Relaxed surfaces of Rb6As2Se3TeS4 (P21/m)

Miller indices refer to the conventional cell with roughly a = 9.9 Å, b = 11.4 Å, c = 10.3 Å, beta = 91.0°. A slab's termination, or an adsorbate's site, needn't be the most stable one. Unless it was free, the lattice is the bulk crystal's, which may come from another functional.

A (011) slab (8 As, 24 Rb, 16 S, 12 Se and 4 Te atoms), relaxed in r2SCAN with the first 24 atoms held:
64
Lattice="9.7586 0 0 -0.1444 15.2375 0 0 0 30.1628" pbc="T T F"
Rb 0.572 5.936 12.538
Rb 4.143 13.668 12.532
As 2.182 1.997 13.05
As 2.575 9.592 13.023
Rb 5.472 6.598 13.147
Rb 9.043 14.197 13.258
Rb 6.167 2.579 13.702
Rb 8.506 10.225 13.732
Se 0.095 2.706 13.845
Te 4.852 10.383 13.91
S 3.269 1 14.644
S 1.503 8.598 14.628
S 8.111 6.639 15.535
S 6.345 14.237 15.519
Te 4.762 4.854 16.253
Se 9.519 12.531 16.318
Rb 1.109 5.013 16.431
Rb 3.447 12.658 16.461
Rb 0.572 1.04 16.904
Rb 4.143 8.64 17.016
As 7.039 5.646 17.14
As 7.433 13.24 17.113
Rb 5.472 1.57 17.631
Rb 9.043 9.302 17.625
S 6.389 7.244 8.127
S 8.324 14.92 8.146
Te 4.807 13.363 8.633
Se 9.694 5.752 8.95
Rb 3.644 5.7 9.211
Rb 1.164 13.273 9.247
Rb 0.271 9.299 9.375
Rb 4.555 1.765 9.489
As 7.095 13.995 9.631
As 7.557 6.345 9.678
Rb 9.063 2.49 9.972
Rb 5.585 10.035 9.965
S 8.078 12.26 10.537
S 6.507 4.628 10.554
Se 2.929 8.129 11.238
Se 1.851 0.533 11.268
Se 6.838 0.307 11.355
Se 7.861 7.933 11.386
S 3.303 3.68 12.235
S 1.473 11.286 12.21
S 6.311 11.558 17.928
S 8.141 3.951 17.953
Se 1.753 7.304 18.777
Se 2.777 14.93 18.808
Se 6.685 7.108 18.925
Se 7.763 14.704 18.895
S 1.536 2.977 19.626
S 3.107 10.609 19.609
Rb 4.029 5.202 20.198
Rb 0.552 12.747 20.191
As 2.519 1.243 20.532
As 2.057 8.893 20.485
Rb 5.059 13.473 20.673
Rb 9.343 5.939 20.788
Rb 8.45 1.964 20.916
Rb 5.97 9.537 20.952
Se -0.079 9.486 21.213
Te 4.807 1.874 21.529
S 1.291 0.318 22.016
S 3.225 7.994 22.036

A (011) slab (8 As, 24 Rb, 16 S, 12 Se and 4 Te atoms), relaxed in r2SCAN with the first 32 atoms held:
64
Lattice="9.7586 0 0 -0.1444 15.2375 0 0 0 31.0161" pbc="T T F"
S 6.49 7.486 12.161
S 8.111 15.126 12.177
Te 4.762 13.341 12.895
Se 9.664 5.78 12.96
Rb 3.592 5.907 13.103
Rb 1.109 13.499 13.073
Rb 0.572 9.527 13.546
Rb 4.287 1.889 13.658
As 7.577 6.489 13.755
As 7.039 14.132 13.782
Rb 9.187 2.55 14.267
Rb 5.472 10.056 14.273
S 6.49 4.792 14.564
S 8.111 12.424 14.587
Se 6.807 0.424 15.497
Se 1.822 0.466 15.544
Se 7.936 8.021 15.472
Se 2.951 8.062 15.519
S 1.503 11.3 16.429
S 3.269 3.694 16.452
Rb 0.572 5.936 16.749
Rb 4.143 13.668 16.743
As 2.575 9.592 17.234
As 2.182 1.997 17.261
Rb 5.472 6.598 17.358
Rb 9.043 14.197 17.47
Rb 6.167 2.579 17.914
Rb 8.506 10.225 17.944
Se 0.095 2.706 18.056
Te 4.852 10.383 18.121
S 1.503 8.598 18.839
S 3.269 1 18.855
Se 1.624 9.474 7.71
Se 2.478 1.521 7.752
Rb 3.538 6.741 8.616
Rb 0.412 14.275 9.215
S 1.141 4.606 9.265
As 2.346 2.838 9.621
S 3.049 12.308 9.73
As 1.883 10.472 9.753
Rb 4.625 15.226 9.774
Rb 9.435 7.561 10.041
Te 4.708 3.672 10.354
Rb 5.83 10.666 10.522
Se 9.539 11.076 10.636
Rb 8.359 3.256 10.767
S 2.888 9.053 11.11
S 1.538 1.663 11.29
S 8.22 6.824 19.726
S 6.726 14.671 19.906
Rb 1.4 5.23 20.249
Se 0.075 12.647 20.38
Rb 3.784 13.057 20.494
Te 5.051 4.815 20.662
Rb 0.324 0.925 20.975
Rb 4.99 8.498 21.242
S 6.566 11.416 21.286
As 7.732 13.251 21.263
As 7.412 5.649 21.395
S 8.617 3.88 21.751
Rb 9.203 9.449 21.801
Rb 6.22 1.745 22.4
Se 7.28 6.965 23.264
Se 7.99 14.25 23.306

A (001) slab (8 As, 24 Rb, 16 S, 12 Se and 4 Te atoms), relaxed in r2SCAN with the first 38 atoms held:
64
Lattice="9.7586 0 0 0 11.3714 0 0 0 36.1223" pbc="T T F"
Rb 4.287 0.526 12.594
Rb 4.287 5.16 12.594
Se 6.807 2.843 12.991
Se 1.822 2.843 13.054
Rb 9.187 0.437 13.489
Rb 9.187 5.249 13.489
Se 9.664 8.529 14.664
Rb 3.592 8.529 14.854
S 6.49 6.724 15.203
S 6.49 10.333 15.203
As 2.182 2.843 15.356
As 7.577 8.529 15.728
S 3.269 1.038 15.881
S 3.269 4.648 15.881
Rb 6.167 2.843 16.23
Se 0.095 2.843 16.42
Rb 0.572 6.123 17.595
Rb 0.572 10.934 17.595
Se 7.936 8.529 18.03
Se 2.951 8.529 18.093
Rb 5.472 6.211 18.49
Rb 5.472 10.846 18.49
Te 4.762 2.843 19.648
Rb 1.109 2.843 19.885
S 8.111 1.033 20.3
S 8.111 4.653 20.3
As 2.575 8.529 20.39
As 7.039 2.843 20.836
S 1.503 6.718 20.927
S 1.503 10.339 20.927
Rb 8.506 8.529 21.341
Te 4.852 8.529 21.579
Rb 4.143 0.526 22.737
Rb 4.143 5.16 22.737
Se 6.663 2.843 23.134
Se 1.678 2.843 23.197
Rb 9.043 0.437 23.632
Rb 9.043 5.249 23.632
Se 3.209 8.529 7.872
Rb 5.563 6.136 8.551
Rb 5.563 10.921 8.551
Te 4.8 2.843 9.543
Rb 1.157 2.843 9.752
S 8.191 1.041 10.144
S 8.191 4.645 10.144
As 2.905 8.529 10.166
As 7.118 2.843 10.688
S 1.876 6.727 10.815
S 1.876 10.33 10.815
Rb 8.934 8.529 11.118
Te 5.229 8.529 11.36
Se 0.007 8.529 24.97
Rb 3.812 8.529 25.249
S 6.595 6.725 25.396
S 6.595 10.333 25.396
As 1.933 2.843 25.503
As 7.633 8.529 26.028
S 3.018 1.052 26.073
S 3.018 4.634 26.073
Rb 5.839 2.843 26.396
Se 9.536 2.843 26.437
Rb 0.262 6.01 27.503
Rb 0.262 11.048 27.503
Se 7.905 8.529 28.327

A (010) slab (4 As, 12 Rb, 8 S, 6 Se and 2 Te atoms), relaxed in r2SCAN with the first 8 atoms held:
32
Lattice="9.7586 0 0 -0.1444 10.1425 0 0 0 26.3974" pbc="T T F"
S 3.269 0.339 12.161
S 8.111 4.758 12.166
Rb 4.143 7.195 12.673
Rb 9.043 8.09 12.762
Rb 0.572 2.053 13.636
Rb 5.472 2.948 13.724
S 1.503 5.385 14.231
S 6.345 9.803 14.237
Rb 4.208 7.169 8.175
Rb 9.135 8.226 8.18
S 8.234 4.994 8.546
S 3.285 0.196 8.568
Te 4.828 4.185 10.217
Rb 1.094 4.074 10.322
As 7.103 5.378 10.335
Se 0.091 0.729 10.378
Rb 6.113 0.834 10.398
Se 1.717 7.535 10.404
Se 6.66 7.694 10.399
As 2.062 9.866 10.367
As 7.553 0.277 16.03
Se 2.954 2.449 15.999
Se 7.897 2.607 15.993
Rb 3.501 9.308 16
Se 9.523 9.414 16.019
As 2.511 4.765 16.062
Rb 8.52 6.068 16.076
Te 4.787 5.958 16.18
S 6.329 9.946 17.829
S 1.38 5.148 17.851
Rb 0.479 1.916 18.218
Rb 5.407 2.973 18.222

A (111) slab (8 As, 24 Rb, 16 S, 12 Se and 4 Te atoms), relaxed in r2SCAN with the first 22 atoms held:
64
Lattice="14.1754 0 0 6.8175 13.344 0 0 0 27.2141" pbc="T T F"
Se 6.255 6.433 11.539
Se 7.054 12.959 11.777
S 11.372 1.651 11.92
S 4.777 1.421 12.284
Rb 5.748 9.836 12.265
Rb 7.887 3.061 12.431
Rb 15.968 12.572 12.406
Se 9.87 5.849 12.49
Rb 11.922 8.578 12.473
Te 14.565 5.706 12.722
Rb 9.819 12.015 13.314
Rb 3.816 4.983 13.9
Te 13.246 11.291 14.492
Rb 15.889 8.419 14.741
Se 17.94 11.149 14.725
Rb 13.106 0.592 14.783
Rb 11.842 4.425 14.808
S 2.041 2.232 14.93
Rb 7.887 7.162 14.949
S 9.62 2.002 15.295
Se 6.581 4.039 15.438
Se 7.38 10.565 15.675
Te 13.223 1.433 8.462
Rb 10.765 8.779 8.477
Se 3.899 1.422 8.674
Rb 8.515 12.272 8.889
Rb 6.021 4.029 9.006
S 8.834 6.135 8.956
Rb 4.552 8.359 9.145
Rb 14.77 10.911 9.204
Se 13.667 7.567 9.27
S 16.859 5.745 9.658
Se 7.44 0.861 9.82
Rb 11.837 4.46 9.983
S 18.182 11.79 10.166
As 5.201 0.486 10.351
S 11.601 11.661 10.403
As 12.477 0.286 10.608
As 15.446 7.006 10.684
Rb 1.733 2.69 11.044
As 8.465 6.89 10.956
S 8.794 9.051 11.015
S 16.388 8.865 11.35
S 11.423 8.133 15.864
Rb 5.084 0.963 16.17
S 4.841 7.946 16.199
As 5.17 10.108 16.259
As 12.365 9.991 16.53
As 8.516 3.368 16.606
S 16.21 5.336 16.812
As 15.792 3.168 16.864
S 9.628 5.207 17.048
Rb 15.973 12.537 17.231
Se 13.553 2.793 17.395
S 10.951 11.252 17.556
Se 14.144 9.431 17.944
Rb 13.04 6.086 18.01
Rb 9.083 8.639 18.069
Rb 7.614 12.969 18.208
Rb 5.12 4.725 18.325
S 18.976 10.863 18.258
Se 2.918 2.232 18.54
Rb 17.045 8.219 18.737
Te 7.77 2.22 18.752

A (11-1) slab (8 As, 24 Rb, 16 S, 12 Se and 4 Te atoms), relaxed in r2SCAN with the first 22 atoms held:
64
Lattice="13.9751 0 0 -6.7135 13.3966 0 0 0 27.2226" pbc="T T F"
Te 7.719 2.747 11.572
Se 6.71 9.38 11.678
S -4.218 11.385 11.872
Rb 8.072 6.3 12.24
S 2.32 11.138 12.278
Se 3.881 2.208 12.437
Rb 1.883 4.983 12.534
Rb -1.972 8.868 12.5
Rb -0.81 12.816 12.533
Se -0.703 2.13 12.563
Rb 3.915 8.394 13.261
Rb 10.06 1.259 13.962
Rb 1.972 0.785 14.723
Rb -1.883 4.67 14.689
Se 0.703 7.522 14.66
Rb 8.072 10.233 14.69
Se 10.094 7.444 14.785
S 4.942 11.911 14.944
Rb 5.903 3.353 14.983
S -2.495 11.664 15.35
Se 7.265 0.273 15.545
Te 6.256 6.905 15.65
Rb 3.133 5.263 8.449
Se 7.983 11.159 8.634
Rb 7.773 0.489 8.743
Rb 5.431 8.824 8.719
Se 3.254 11.313 8.678
S 4.952 2.575 8.915
Rb 9.382 4.859 9.081
Rb -0.804 7.2 9.17
Se 0.344 3.88 9.323
Te -0.524 10.696 9.633
S 11.098 2.14 9.65
Rb 2.062 0.741 9.875
S 9.784 8.223 10.089
S 2.342 8.123 10.283
As 1.928 10.298 10.291
As 8.656 10.054 10.539
As -1.453 3.345 10.718
As 5.297 3.288 10.939
S 4.989 5.446 11.044
Rb 5.384 12.522 11.08
S -2.34 5.233 11.39
S 2.34 4.419 15.833
Rb 1.878 10.527 16.142
S 8.986 4.207 16.179
As 8.678 6.364 16.283
As 1.453 6.307 16.505
As -1.394 12.995 16.683
S 11.633 1.529 16.94
As 5.333 12.751 16.931
S 4.191 1.429 17.134
Rb -2.062 8.912 17.348
S 2.877 7.512 17.572
Te -6.189 12.353 17.59
Se -0.344 5.772 17.9
Rb 0.804 2.453 18.052
Rb 4.593 4.793 18.141
S 9.023 7.077 18.307
Rb 8.544 0.829 18.503
Rb 6.202 9.164 18.48
Se 4.008 11.736 18.544
Se -0.721 11.89 18.589
Rb 10.842 4.389 18.773
